Relaxed crystal structures

MgSiO3 (P21/c), relaxed in r2SCAN:
{"group": "P2_1/c", "cell": {"a": 6.65, "b": 5.629, "c": 11.875, "beta": 107.9}, "sites": [["Mg", "4e", 0.1781, 0.1046, 0.117], ["Mg", "4e", 0.286, 0.579, 0.389], ["Si", "4e", 0.1608, 0.0888, 0.4084], ["Si", "4e", 0.4294, 0.6455, 0.138], ["O", "4e", 0.0482, 0.6622, 0.8779], ["O", "4e", 0.0583, 0.1523, 0.9115], ["O", "4e", 0.3073, 0.1181, 0.317], ["O", "4e", 0.3311, 0.0802, 0.5467], ["O", "4e", 0.3862, 0.6078, 0.5647], ["O", "4e", 0.3503, 0.6403, 0.2483]]}
